Relaxed surfaces of Nb3Rh (Pm-3n)

Miller indices refer to the conventional cell with roughly a = 5.1 Å. A slab's termination, or an adsorbate's site, needn't be the most stable one. Unless it was free, the lattice is the bulk crystal's, which may come from another functional.

A (211) slab (30 Nb and 10 Rh atoms), relaxed in RPBE:
40
Lattice="7.3428 0 0 0 8.9931 0 0 0 24.3186" pbc="T T F"
Nb 2.619 3.898 7.625
Nb 4.724 8.395 7.625
Nb 1.891 0.572 7.941
Nb 5.452 5.069 7.941
Rh 0.044 2.942 8.148
Rh 7.299 7.438 8.148
Nb 4.452 2.285 8.454
Nb 2.891 6.782 8.454
Nb 6.399 0.797 9.49
Nb 0.944 5.294 9.49
Nb 1.867 2.16 10.026
Nb 5.476 6.657 10.026
Rh 3.66 4.485 10.111
Rh 3.683 8.981 10.111
Nb 6.415 3.776 10.57
Nb 0.928 8.272 10.57
Nb 4.585 2.243 11.608
Nb 2.758 6.739 11.608
Rh 0 1.499 12.159
Nb 1.8 3.747 12.159
Rh 0 5.995 12.159
Nb 5.543 8.244 12.159
Nb 2.758 0.755 12.71
Nb 4.585 5.251 12.71
Nb 6.415 3.719 13.749
Nb 0.928 8.215 13.749
Rh 3.66 3.009 14.207
Rh 3.683 7.506 14.207
Nb 5.476 0.838 14.293
Nb 1.867 5.334 14.293
Nb 0.944 2.2 14.829
Nb 6.399 6.697 14.829
Nb 2.891 0.713 15.865
Nb 4.452 5.209 15.865
Rh 7.299 0.056 16.17
Rh 0.044 4.553 16.17
Nb 5.452 2.426 16.377
Nb 1.891 6.922 16.377
Nb 2.619 3.596 16.694
Nb 4.724 8.092 16.694

A (211) slab with H added as an adsorbate (1 H, 30 Nb and 10 Rh atoms), relaxed in RPBE with the first 22 atoms held:
41
Lattice="7.3428 0 0 0 8.9931 0 0 0 24.3186" pbc="T T F"
Nb 2.619 3.898 6.375
Nb 4.724 8.395 6.375
Nb 1.891 0.572 6.691
Nb 5.452 5.069 6.691
Rh 0.044 2.942 6.898
Rh 7.299 7.438 6.898
Nb 4.452 2.285 7.204
Nb 2.891 6.782 7.204
Nb 6.399 0.797 8.24
Nb 0.944 5.294 8.24
Nb 1.867 2.16 8.776
Nb 5.476 6.657 8.776
Rh 3.66 4.485 8.861
Rh 3.683 8.981 8.861
Nb 6.415 3.776 9.32
Nb 0.928 8.272 9.32
Nb 4.585 2.243 10.358
Nb 2.758 6.739 10.358
Rh 0 1.499 10.909
Nb 1.8 3.747 10.909
Rh 0 5.995 10.909
Nb 5.543 8.244 10.909
Nb 2.753 0.76 11.457
Nb 4.58 5.248 11.469
Nb 6.414 3.728 12.502
Nb 0.92 8.207 12.495
Nb 5.487 0.842 13.035
Rh 3.664 3.002 12.952
Rh 3.673 7.509 12.954
Nb 1.865 5.338 13.061
Nb 0.943 2.193 13.583
Nb 6.376 6.7 13.565
Nb 2.917 0.686 14.608
Nb 4.426 5.223 14.652
Rh 0.01 0.045 14.92
Rh 0.022 4.57 14.907
Nb 5.436 2.423 15.115
Nb 1.872 6.938 15.144
Nb 2.584 3.527 15.414
Nb 4.789 8.119 15.436
H 3.681 6.5 16.064

A (211) slab with H added as an adsorbate (1 H, 30 Nb and 10 Rh atoms), relaxed in RPBE with the first 22 atoms held:
41
Lattice="7.3428 0 0 0 8.9931 0 0 0 24.3186" pbc="T T F"
Nb 2.619 3.898 6.375
Nb 4.724 8.395 6.375
Nb 1.891 0.572 6.691
Nb 5.452 5.069 6.691
Rh 0.044 2.942 6.898
Rh 7.299 7.438 6.898
Nb 4.452 2.285 7.204
Nb 2.891 6.782 7.204
Nb 6.399 0.797 8.24
Nb 0.944 5.294 8.24
Nb 1.867 2.16 8.776
Nb 5.476 6.657 8.776
Rh 3.66 4.485 8.861
Rh 3.683 8.981 8.861
Nb 6.415 3.776 9.32
Nb 0.928 8.272 9.32
Nb 4.585 2.243 10.358
Nb 2.758 6.739 10.358
Rh 0 1.499 10.909
Nb 1.8 3.747 10.909
Rh 0 5.995 10.909
Nb 5.543 8.244 10.909
Nb 2.754 0.759 11.464
Nb 4.588 5.256 11.455
Nb 6.421 3.726 12.488
Nb 0.937 8.222 12.508
Nb 5.485 0.826 13.046
Rh 3.686 3.02 12.967
Nb 1.858 5.321 13.028
Rh 3.677 7.498 12.962
Nb 0.955 2.22 13.585
Nb 6.425 6.698 13.587
Nb 2.892 0.721 14.62
Nb 4.484 5.208 14.614
Rh 7.306 0.069 14.911
Rh 7.265 4.517 15.004
Nb 5.5 2.415 15.127
Nb 1.895 6.818 15.164
Nb 2.622 3.632 15.427
Nb 4.671 8.058 15.43
H 1.289 5.107 16.189
